Relaxed surfaces of Y4In2O (P21/m)

Miller indices refer to the conventional cell with roughly a = 6.4 Å, b = 6.9 Å, c = 9.1 Å, beta = 110.2°. A slab's termination, or an adsorbate's site, needn't be the most stable one. Unless it was free, the lattice is the bulk crystal's, which may come from another functional.

A (10-1) slab (8 In, 4 O and 16 Y atoms), relaxed in RPBE:
28
Lattice="6.9376 0 0 0 9.1808 0 0 0 26.2366" pbc="T T F"
O 1.734 2.546 7.817
Y 1.734 0.446 8.205
Y 5.203 6.83 8.667
In 5.203 0.819 8.799
Y 0.068 3.548 8.826
Y 3.401 3.548 8.826
In 1.734 6.482 8.971
In 1.734 1.891 11.143
Y 0.002 8.379 11.263
Y 3.467 8.379 11.263
In 5.203 5.582 11.688
Y 1.734 4.978 11.79
Y 5.203 2.337 11.961
O 5.203 0.156 12.351
O 1.734 4.344 13.886
Y 1.734 2.163 14.276
Y 5.203 8.703 14.447
In 1.734 8.099 14.549
Y 3.471 5.302 14.973
Y 6.936 5.302 14.973
In 5.203 2.609 15.093
In 5.203 7.199 17.266
Y 3.537 0.952 17.411
Y 6.87 0.952 17.411
In 1.734 3.682 17.438
Y 1.734 6.851 17.57
Y 5.203 4.054 18.031
O 5.203 1.954 18.42

A (10-1) slab with H added as an adsorbate (1 H, 8 In, 4 O and 16 Y atoms), relaxed in RPBE with the first 21 atoms held:
29
Lattice="6.9376 0 0 0 9.1808 0 0 0 26.2366" pbc="T T F"
O 1.734 2.546 6.567
Y 1.734 0.446 6.955
Y 5.203 6.83 7.417
In 5.203 0.819 7.549
Y 0.068 3.548 7.576
Y 3.401 3.548 7.576
In 1.734 6.482 7.721
In 1.734 1.891 9.893
Y 0.002 8.379 10.013
Y 3.467 8.379 10.013
In 5.203 5.582 10.438
Y 1.734 4.978 10.54
Y 5.203 2.337 10.711
O 5.203 0.156 11.101
O 1.734 4.344 12.636
Y 1.734 2.163 13.026
Y 5.203 8.703 13.197
In 1.734 8.099 13.299
Y 3.471 5.302 13.723
Y 6.936 5.302 13.723
In 5.203 2.609 13.843
In 5.202 7.22 16.026
Y 3.508 0.964 16.208
Y 6.894 0.965 16.21
In 1.734 3.698 16.18
Y 1.735 6.871 16.338
Y 5.202 4.081 16.763
H 1.733 9.007 17.052
O 5.201 1.976 17.158

A (10-1) slab with OH added as an adsorbate (1 H, 8 In, 5 O and 16 Y atoms), relaxed in RPBE with the first 21 atoms held:
30
Lattice="6.9376 0 0 0 9.1808 0 0 0 26.2366" pbc="T T F"
O 1.734 2.546 6.567
Y 1.734 0.446 6.955
Y 5.203 6.83 7.417
In 5.203 0.819 7.549
Y 0.068 3.548 7.576
Y 3.401 3.548 7.576
In 1.734 6.482 7.721
In 1.734 1.891 9.893
Y 0.002 8.379 10.013
Y 3.467 8.379 10.013
In 5.203 5.582 10.438
Y 1.734 4.978 10.54
Y 5.203 2.337 10.711
O 5.203 0.156 11.101
O 1.734 4.344 12.636
Y 1.734 2.163 13.026
Y 5.203 8.703 13.197
In 1.734 8.099 13.299
Y 3.471 5.302 13.723
Y 6.936 5.302 13.723
In 5.203 2.609 13.843
In 5.203 7.195 16
Y 3.512 0.965 16.204
Y 6.894 0.966 16.206
In 1.734 3.681 16.169
Y 1.738 6.815 16.374
Y 5.203 4.079 16.759
O 5.203 1.96 17.158
O 1.734 8.98 17.312
H 1.732 9.059 18.283

A (10-1) slab (8 In, 4 O and 16 Y atoms, net moment 1.9 μB), relaxed in r2SCAN:
28
Lattice="6.8514 0 0 0 9.0569 0 0 0 26.1562" pbc="T T F"
O 1.713 2.524 7.834
Y 1.713 0.435 8.218
Y 5.139 6.781 8.661
In 5.139 0.835 8.847
Y 0.057 3.518 8.807
Y 3.369 3.518 8.807
In 1.713 6.406 8.98
In 1.713 1.9 11.116
Y 0.007 8.31 11.267
Y 3.419 8.31 11.267
In 5.139 5.549 11.676
Y 1.713 4.94 11.756
Y 5.139 2.352 11.946
O 5.139 0.19 12.333
O 1.713 4.268 13.823
Y 1.713 2.106 14.211
Y 5.139 8.575 14.401
In 1.713 7.966 14.48
Y 3.432 5.205 14.889
Y 6.845 5.205 14.889
In 5.139 2.558 15.041
In 5.139 7.109 17.176
Y 3.482 0.94 17.35
Y 6.795 0.94 17.35
In 1.713 3.623 17.309
Y 1.713 6.734 17.495
Y 5.139 4.023 17.938
O 5.139 1.934 18.322

A (10-1) slab (8 In, 4 O and 16 Y atoms, net moment 0.9 μB), relaxed in r2SCAN:
28
Lattice="6.8514 0 0 0 9.0569 0 0 0 25.2561" pbc="T T F"
In 1.713 1.809 7.551
Y 1.713 4.867 8.115
Y 0.057 8.323 8.279
Y 3.369 8.323 8.279
Y 5.139 2.557 8.595
In 5.139 5.774 8.55
O 5.139 0.383 8.872
O 1.713 4.451 10.186
Y 1.713 2.278 10.689
In 1.713 8.235 11.189
Y 5.139 8.847 11.163
Y 0.017 5.437 11.278
Y 3.409 5.437 11.278
In 5.139 2.807 11.661
In 1.713 3.88 13.596
Y 3.443 1.25 13.978
Y 6.834 1.25 13.978
Y 1.713 6.897 14.093
In 5.139 7.509 14.067
Y 5.139 4.409 14.567
O 5.139 2.236 15.071
O 1.713 6.304 16.384
In 1.713 0.913 16.706
Y 1.713 4.13 16.661
Y 3.483 7.421 16.977
Y 6.795 7.421 16.977
Y 5.139 1.82 17.141
In 5.139 4.878 17.705

A (10-1) slab with Y4O beyond the crystal's formula (14 In, 8 O and 32 Y atoms, net moment 7.3 μB), relaxed in r2SCAN:
54
Lattice="9.0569 0 0 0 13.7027 0 0 0 25.2561" pbc="T T F"
In 1.869 11.987 7.561
Y 4.889 5.134 8.101
Y 4.92 11.975 8.124
Y 8.391 10.334 8.307
Y 8.38 13.652 8.255
Y 8.298 3.497 8.351
Y 8.287 6.787 8.373
In 5.817 1.71 8.524
In 5.812 8.581 8.541
Y 2.618 1.535 8.633
Y 2.618 8.729 8.677
O 0.449 1.742 8.795
O 0.45 8.531 8.838
O 4.389 5.129 10.132
O 4.5 11.988 10.199
Y 2.229 5.134 10.632
Y 2.311 11.996 10.696
Y 8.867 1.701 11.148
Y 5.408 3.442 11.24
In 8.225 5.134 11.185
Y 5.398 6.828 11.232
Y 8.879 8.553 11.184
In 8.266 11.989 11.223
Y 5.474 10.294 11.298
Y 5.484 13.69 11.275
In 2.815 1.697 11.671
In 2.829 8.571 11.717
In 3.858 5.132 13.539
In 3.872 12.006 13.585
Y 1.203 0.013 13.981
In 7.478 1.714 14.033
Y 1.213 3.409 13.959
Y 1.289 6.875 14.024
Y 1.279 10.261 14.016
Y 6.865 5.149 14.072
In 7.519 8.568 14.071
Y 6.877 12.001 14.109
Y 4.377 1.707 14.56
Y 4.458 8.569 14.624
O 2.187 1.715 15.057
O 2.298 8.573 15.124
O 6.237 5.172 16.418
O 6.238 11.961 16.461
Y 4.069 4.973 16.579
Y 4.07 12.168 16.623
In 0.875 5.122 16.715
In 0.871 11.992 16.732
Y 7.353 3.369 16.949
Y 7.457 6.916 16.883
Y 7.446 10.206 16.905
Y 7.364 0.051 17.001
Y 1.768 1.728 17.133
Y 1.799 8.569 17.155
In 4.818 1.716 17.695

A (10-1) slab with Y4O beyond the crystal's formula (6 In, 4 O and 16 Y atoms, net moment 5.6 μB), relaxed in r2SCAN:
26
Lattice="6.8514 0 0 0 9.0569 0 0 0 24.4968" pbc="T T F"
Y 1.713 2.706 7.744
Y 0.066 6.128 7.998
Y 3.36 6.128 7.998
In 5.139 3.619 8.136
Y 5.139 0.445 8.339
O 5.139 7.341 8.301
O 1.713 2.212 9.777
Y 1.713 0.035 10.247
In 1.713 6.033 10.831
Y 5.139 6.651 10.805
Y 0.015 3.213 10.872
Y 3.411 3.213 10.872
In 5.139 0.603 11.35
In 1.713 1.626 13.147
Y 3.44 8.073 13.625
Y 6.837 8.073 13.625
Y 1.713 4.635 13.692
In 5.139 5.253 13.666
Y 5.139 2.194 14.25
O 5.139 0.017 14.719
Y 1.713 1.784 16.158
O 1.713 3.945 16.195
In 1.713 7.667 16.361
Y 3.492 5.158 16.499
Y 6.785 5.158 16.499
Y 5.139 8.58 16.753
